Relaxed structures: I-42d MgSiAs2(110) on Cmc21 Bi2SiO5(110)

2 cells of MgSiAs2(110) on 2 of Bi2SiO5(110), with [1-10] along [1-10]; the film is strained by −0.5% and −3.6% in the plane and +1.5% along its normal. The learned potential PET-MAD placed the film on the substrate, for up to three pairs of terminations. DFT then relaxed up to 6 Å on each side of the interface, with the rest of the substrate held and the rest of the film rigid, and the same atoms of each slab alone.

The interface (44 As, 32 Bi, 22 Mg, 80 O and 38 Si atoms), relaxed in r2SCAN+rVV10:
216
Lattice="0 8.0458 0 -10.6202 0 0 0 0 57.6" pbc="T T F"
Bi -5.774 4.346 7.088
Bi -0.464 4.346 7.088
O -7.3 5.763 7.577
O -1.99 5.763 7.577
O -6.92 2.759 7.679
O -1.61 2.759 7.679
O -7.418 0.245 8.709
O -2.108 0.245 8.709
O -9.961 3.653 8.694
O -4.651 3.653 8.694
Bi -5.577 1.538 8.881
Bi -0.267 1.538 8.881
Si -7.567 6.719 8.855
Si -2.257 6.719 8.855
O -9.105 6.429 9.42
O -3.795 6.429 9.42
O -6.476 6.163 9.979
O -1.166 6.163 9.979
Bi -8.179 3.776 10.202
Bi -2.869 3.776 10.202
Si -10.267 6.205 10.594
Si -4.957 6.205 10.594
O -6.519 2.148 10.692
O -1.209 2.148 10.692
O -9.191 2.044 10.882
O -3.881 2.044 10.882
O -9.915 4.795 11.272
O -4.605 4.795 11.272
O -10.2 7.441 11.615
O -4.89 7.441 11.615
Bi -7.974 0.336 11.763
Bi -2.664 0.336 11.763
Bi -5.318 2.786 12.44
Bi -0.008 2.786 12.44
O -7.573 3.943 12.51
O -2.263 3.943 12.51
O -6.515 1.097 13.323
O -1.204 1.097 13.323
O -9.17 1.062 13.421
O -3.86 1.062 13.421
O -7.573 6.556 13.454
O -2.263 6.556 13.454
Si -7.682 4.976 13.738
Si -2.372 4.976 13.738
Bi -10.599 7.507 14.075
Bi -5.289 7.507 14.075
O -9.098 4.688 14.537
O -3.788 4.688 14.537
O -6.443 4.599 14.782
O -1.133 4.599 14.782
Bi -7.944 1.78 15.244
Bi -2.634 1.78 15.244
Si -10.337 4.311 15.58
Si -5.027 4.311 15.58
O -6.515 0.179 15.898
O -1.204 0.179 15.898
O -10.228 2.731 15.865
O -4.918 2.731 15.865
O -9.17 0.144 15.996
O -3.86 0.144 15.996
O -10.228 5.344 16.809
O -4.918 5.344 16.809
Bi -7.944 6.473 16.939
Bi -2.634 6.473 16.939
Bi -10.599 0.957 17.521
Bi -5.289 0.957 17.521
O -7.573 2.085 17.652
O -2.263 2.085 17.652
O -6.515 7.285 18.465
O -1.204 7.285 18.465
O -7.573 4.699 18.596
O -2.263 4.699 18.596
O -9.17 7.25 18.563
O -3.86 7.25 18.563
Si -7.682 3.119 18.88
Si -2.372 3.119 18.88
Bi -10.599 5.65 19.216
Bi -5.289 5.65 19.216
O -9.098 2.83 19.679
O -3.788 2.83 19.679
O -6.443 2.742 19.923
O -1.133 2.742 19.923
Bi -7.944 7.968 20.386
Bi -2.634 7.968 20.386
Si -10.337 2.453 20.722
Si -5.027 2.453 20.722
O -10.228 0.874 21.006
O -4.918 0.874 21.006
O -6.515 6.368 21.04
O -1.204 6.368 21.04
O -9.17 6.332 21.138
O -3.86 6.332 21.138
O -10.223 3.496 21.936
O -4.919 3.481 21.959
Bi -7.925 4.647 22.038
Bi -2.622 4.61 22.14
O -7.477 0.206 22.737
Bi -10.616 7.117 22.671
Bi -5.268 7.144 22.655
O -2.314 0.126 22.864
O -6.46 5.415 23.532
O -2.257 2.779 23.58
O -1.149 5.409 23.6
O -7.428 2.809 23.673
O -9.127 5.369 23.694
O -3.766 5.347 23.878
Si -7.61 1.235 23.958
Si -2.385 1.244 24.016
Bi -5.344 3.803 24.329
Bi -10.604 3.75 24.35
O -9.091 1.008 24.633
O -3.78 1.028 24.896
O -6.401 0.817 25.028
O -1.114 1.007 25.058
Bi -8.164 6.111 25.56
Si -10.287 0.557 25.699
Bi -2.524 6.035 25.668
Si -5.012 0.492 25.84
O -10.263 7.006 25.788
O -1.362 4.251 25.989
O -4.825 6.988 26.135
O -6.501 4.492 26.161
O -9.229 4.465 26.357
Bi -7.911 2.887 26.839
O -10.045 1.407 27.038
O -3.729 4.704 26.958
O -5.026 1.415 27.21
Bi -2.549 2.943 27.151
Mg -5.42 5.58 27.456
As -7.255 7.449 28.441
Si -5.747 1.125 28.728
Mg -9.982 0.639 28.82
As -1.428 6.988 28.821
As -6.6 3.333 29.198
As -0.963 3.004 29.313
Si -0.276 5.111 29.501
As -4.112 1.102 30.478
Si -2.738 7.246 30.819
As -4.276 5.473 30.903
As -9.191 5.246 31.022
Mg -7.519 7.235 30.971
Si -7.98 3.229 31.117
Mg -2.867 3.33 31.071
As -9.165 1.236 31.237
As -1.482 7.439 32.829
Mg -5.097 1.206 32.986
As -6.562 3.336 32.978
Si -0.005 1.208 33.073
Si -5.236 5.261 33.052
As -1.406 3.103 33.217
Mg -0.062 5.308 33.169
As -6.549 7.151 33.325
As -9.307 1.105 35.042
As -3.997 5.128 35.042
Mg -7.899 3.242 35.201
Si -2.637 3.242 35.204
Si -7.947 7.265 35.204
Mg -2.589 7.265 35.201
As -3.997 1.358 35.366
As -9.307 5.381 35.366
As -1.34 3.366 37.157
As -6.65 7.389 37.157
Mg -10.556 1.229 37.321
Si -5.292 1.229 37.322
Si -10.602 5.252 37.322
Mg -5.245 5.252 37.321
As -6.654 3.115 37.481
As -1.344 7.138 37.481
As -3.997 1.105 39.277
As -9.307 5.128 39.277
Si -7.947 3.242 39.438
Mg -2.589 3.242 39.435
Mg -7.899 7.265 39.435
Si -2.637 7.265 39.438
As -9.307 1.358 39.6
As -3.997 5.381 39.6
As -6.65 3.366 41.391
As -1.34 7.389 41.391
Si -10.602 1.229 41.556
Mg -5.245 1.229 41.556
Mg -10.556 5.252 41.556
Si -5.292 5.252 41.556
As -1.344 3.115 41.715
As -6.654 7.138 41.715
As -9.307 1.105 43.511
As -3.997 5.128 43.511
Mg -7.899 3.242 43.669
Si -2.637 3.242 43.672
Si -7.947 7.265 43.672
Mg -2.589 7.265 43.669
As -3.997 1.358 43.834
As -9.307 5.381 43.834
As -1.35 3.367 45.645
As -6.66 7.39 45.645
Mg -10.559 1.213 45.777
Si -5.31 1.241 45.766
Mg -5.249 5.236 45.777
Si 0 5.264 45.766
As -6.687 3.114 45.956
As -1.377 7.136 45.956
As -3.973 1.128 47.678
As -9.284 5.151 47.678
Si -7.988 3.223 47.933
Si -2.678 7.246 47.933
Mg -2.518 3.225 48.018
Mg -7.828 7.248 48.018
As -9.33 1.3 48.088
As -4.02 5.322 48.088
Si -0.481 1.429 49.581
Si -5.791 5.452 49.581
Mg -5.556 1.256 49.687
Mg -0.246 5.279 49.687
As -6.924 3.463 50.021
As -1.614 7.486 50.021
As -1.485 3.18 50.48
As -6.795 7.203 50.48

The strained slab of I-42d MgSiAs2(110) alone (44 As, 22 Mg and 22 Si atoms), relaxed in r2SCAN+rVV10:
88
Lattice="0 8.0458 0 -10.6202 0 0 0 0 35.84" pbc="T T F"
As -1.448 3.288 6.864
As -6.759 7.31 6.864
As -6.859 2.986 7.328
As -1.549 7.009 7.328
Mg -0.171 1.18 7.634
Mg -5.482 5.203 7.634
Si -5.718 0.999 7.769
Si -0.408 5.022 7.769
As -3.942 1.136 9.25
Mg -2.445 3.255 9.341
As -9.252 5.159 9.25
Mg -7.755 7.278 9.341
Si -7.917 3.226 9.414
Si -2.607 7.249 9.414
As -9.236 1.312 9.668
As -3.925 5.335 9.668
As -6.627 3.344 11.391
As -1.317 7.367 11.391
Si -10.56 1.194 11.594
Mg -5.172 1.227 11.573
Si -5.25 5.217 11.594
Mg -10.483 5.25 11.573
As -1.291 3.095 11.706
As -6.601 7.117 11.706
As -9.244 1.085 13.525
As -3.934 5.107 13.525
Mg -7.837 3.222 13.684
Si -2.574 3.221 13.687
Si -7.884 7.244 13.687
Mg -2.526 7.245 13.684
As -3.934 1.337 13.849
As -9.244 5.36 13.849
As -1.277 3.346 15.64
As -6.587 7.369 15.64
Mg -10.493 1.209 15.804
Si -5.229 1.209 15.805
Si -10.539 5.232 15.805
Mg -5.183 5.232 15.804
As -6.591 3.095 15.964
As -1.281 7.118 15.964
As -3.934 1.085 17.759
As -9.244 5.107 17.759
Si -7.884 3.221 17.921
Mg -2.526 3.222 17.918
Mg -7.837 7.245 17.918
Si -2.574 7.244 17.921
As -9.244 1.337 18.083
As -3.934 5.36 18.083
As -6.587 3.346 19.874
As -1.277 7.369 19.874
Si -10.539 1.209 20.039
Mg -5.183 1.209 20.038
Mg -10.493 5.232 20.038
Si -5.229 5.232 20.039
As -1.281 3.095 20.198
As -6.591 7.118 20.198
As -9.244 1.085 21.994
As -3.934 5.107 21.994
Mg -7.837 3.222 22.152
Si -2.574 3.221 22.155
Si -7.884 7.244 22.155
Mg -2.526 7.245 22.152
As -3.934 1.337 22.317
As -9.244 5.36 22.317
As -1.287 3.347 24.127
As -6.598 7.37 24.127
Si -5.247 1.22 24.249
Si -10.557 5.243 24.249
Mg -10.496 1.193 24.259
Mg -5.186 5.216 24.259
As -6.624 3.093 24.439
As -1.314 7.116 24.439
As -3.91 1.108 26.161
As -9.221 5.131 26.161
Si -7.925 3.203 26.416
Si -2.615 7.226 26.416
Mg -2.455 3.205 26.501
Mg -7.765 7.228 26.501
As -9.267 1.279 26.571
As -3.957 5.302 26.571
Si -0.418 1.409 28.064
Si -5.728 5.432 28.064
Mg -5.493 1.235 28.17
Mg -0.183 5.258 28.17
As -6.861 3.443 28.504
As -1.551 7.466 28.504
As -1.422 3.16 28.963
As -6.732 7.183 28.963
